Relaxed point defects in W2SSe3 (Cmce)

Each is one defect in a periodic cell, named by the atoms that it adds and removes. Nearby atoms may have rearranged, and its site needn't be the most stable one. Unless it was free, the lattice is the bulk crystal's, which may come from another functional.

One S vacancy (S31Se96W64, charge -2), loosely relaxed in r2SCAN+rVV10:
191
Lattice="0 11.3116 13.0408 0 11.3116 -13.0408 -13.0552 11.3116 0" pbc="T T T"
Se -3.185 15.088 -11.458
Se -8.147 17.9 -11.465
Se -1.551 12.356 -11.408
S -9.783 20.748 -11.307
W -1.623 10.362 -9.795
W -3.264 13.242 -9.762
W -8.155 15.993 -9.798
W -4.892 15.992 -9.774
W -9.786 18.869 -9.803
W -6.521 18.858 -9.789
W -11.412 21.676 -9.796
W -12.919 24.666 -9.759
S -6.515 20.728 -8.282
S -13.05 20.754 -8.296
S -3.295 15.077 -8.225
Se -4.897 12.24 -8.118
Se -1.574 12.282 -8.139
Se -6.535 15.064 -8.086
Se -11.417 17.909 -8.133
Se -8.164 17.898 -8.129
Se -4.896 17.896 -8.11
Se -9.787 20.733 -8.093
Se -11.421 23.56 -8.098
Se -0.022 15.089 -7.969
Se 0.001 7.55 -4.969
Se -9.789 13.204 -4.973
Se -3.26 13.204 -4.97
Se -6.527 18.86 -4.967
Se -9.788 24.516 -4.966
Se -4.898 10.375 -4.937
Se -1.625 10.377 -4.937
Se -11.416 16.032 -4.94
Se -8.162 16.032 -4.936
Se -4.89 16.032 -4.936
Se -1.636 16.032 -4.931
Se -11.426 21.687 -4.934
Se -8.155 21.687 -4.933
Se -4.9 21.687 -4.933
Se -11.416 27.344 -4.933
S -3.262 7.543 -4.774
S -6.525 13.198 -4.774
S -9.791 18.854 -4.772
S -3.263 18.855 -4.771
S -13.053 24.51 -4.772
W 0.001 3.757 -3.273
W -1.63 6.621 -3.263
W -6.525 9.412 -3.262
W -3.262 9.412 -3.266
W 0 9.413 -3.258
W -8.158 12.278 -3.265
W -4.892 12.278 -3.264
W -1.63 12.277 -3.262
W -9.791 15.067 -3.264
W -6.528 15.069 -3.266
W -3.263 15.068 -3.259
W -11.424 17.933 -3.264
W -8.16 17.934 -3.261
W -4.896 17.934 -3.261
W -1.63 17.935 -3.26
W -9.791 20.723 -3.263
W -6.527 20.723 -3.257
W -3.262 20.726 -3.263
W -11.42 23.59 -3.261
W -8.158 23.589 -3.26
W -4.894 23.59 -3.26
W -13.053 26.38 -3.264
W -9.79 26.379 -3.257
W -11.42 29.246 -3.259
S -6.526 7.543 -1.751
S 0.001 7.541 -1.751
S -9.79 13.198 -1.755
S -3.262 13.198 -1.751
S -6.528 18.853 -1.749
S -9.79 24.509 -1.748
S -13.054 30.167 -1.75
Se -1.623 4.718 -1.592
Se -3.261 7.548 -1.556
Se -8.162 10.375 -1.592
Se -4.889 10.375 -1.592
Se -1.636 10.374 -1.589
Se -13.053 13.208 -1.561
Se -6.527 13.204 -1.558
Se -11.429 16.028 -1.594
Se -8.157 16.029 -1.591
Se -4.901 16.03 -1.59
Se -1.626 16.031 -1.59
Se -9.794 18.858 -1.554
Se -3.263 18.862 -1.556
Se -11.418 21.686 -1.588
Se -8.164 21.686 -1.587
Se -4.89 21.687 -1.588
Se -1.635 21.691 -1.588
Se -13.053 24.516 -1.555
Se -6.526 24.517 -1.555
Se -11.427 27.343 -1.588
Se -8.153 27.343 -1.589
Se -6.514 9.409 1.544
Se -9.837 15.021 1.534
Se -3.259 15.071 1.538
Se -6.533 20.727 1.533
Se -9.787 26.38 1.538
Se -13.048 32.073 1.539
Se -1.607 6.494 1.626
Se -4.886 6.576 1.59
Se -0.001 9.371 1.553
Se -8.155 12.24 1.583
Se -4.879 12.236 1.576
Se -1.629 12.231 1.576
Se -11.401 12.313 1.571
Se -11.478 17.767 1.634
Se -8.175 17.883 1.569
Se -4.901 17.904 1.566
Se -1.623 17.914 1.571
Se -11.42 23.544 1.572
Se -8.162 23.549 1.572
Se -4.864 23.573 1.583
Se -11.423 29.221 1.571
S -3.247 9.398 1.741
S -6.533 15.068 1.731
S -9.811 20.707 1.725
S -3.255 20.764 1.724
S -13.051 26.389 1.731
S -6.511 26.383 1.737
W -8.144 10.338 3.248
W -4.881 10.335 3.247
W -6.515 13.201 3.244
W -3.253 13.205 3.246
W -8.168 15.982 3.243
W -4.895 15.998 3.237
W -1.627 16.003 3.239
W -9.801 18.842 3.242
W -6.533 18.857 3.236
W -3.263 18.882 3.231
W -11.43 21.64 3.243
W -8.174 21.64 3.236
W -4.898 21.658 3.239
W -13.052 24.517 3.24
W -9.792 24.513 3.243
W -6.524 24.511 3.243
W -11.421 27.312 3.24
W -13.048 30.191 3.24
W -3.258 7.537 3.265
W -0.028 7.519 3.278
W -1.622 10.33 3.25
W -9.766 13.199 3.276
W -11.463 15.807 3.291
W -1.637 4.665 3.381
S -3.26 15.082 4.748
S -6.535 20.727 4.743
S -9.791 26.386 4.749
S -9.784 15.075 4.786
S -13.05 20.717 4.766
Se -8.13 12.232 4.932
Se -4.886 12.241 4.915
Se -1.62 12.24 4.915
Se -6.525 15.072 4.944
Se -11.418 17.826 4.902
Se -8.174 17.889 4.902
Se -4.892 17.907 4.902
Se -1.637 17.915 4.902
Se -9.802 20.703 4.947
Se -3.258 20.748 4.943
Se -11.426 23.547 4.912
Se -8.158 23.543 4.909
Se -13.053 26.387 4.944
Se -1.651 6.598 4.973
Se -3.259 9.412 4.957
Se -1.626 10.375 8.107
Se -3.263 13.205 8.073
Se -8.163 16.031 8.107
Se -4.89 16.031 8.106
Se -1.637 16.033 8.102
Se -13.051 18.86 8.075
Se -6.527 18.859 8.072
Se -11.427 21.686 8.104
Se -8.153 21.685 8.104
S -6.527 13.198 8.27
S -9.791 18.854 8.267
S -13.054 24.509 8.262
W 0.001 9.414 9.783
W -1.629 12.279 9.777
W -6.526 15.069 9.777
W -3.261 15.069 9.781
W -8.159 17.935 9.779
W -4.894 17.934 9.778
W -9.791 20.725 9.775
W -11.421 23.591 9.774
S -3.261 13.2 11.29
Se -11.417 21.69 11.45
Se -4.897 16.031 11.453
Se -9.789 18.863 11.485
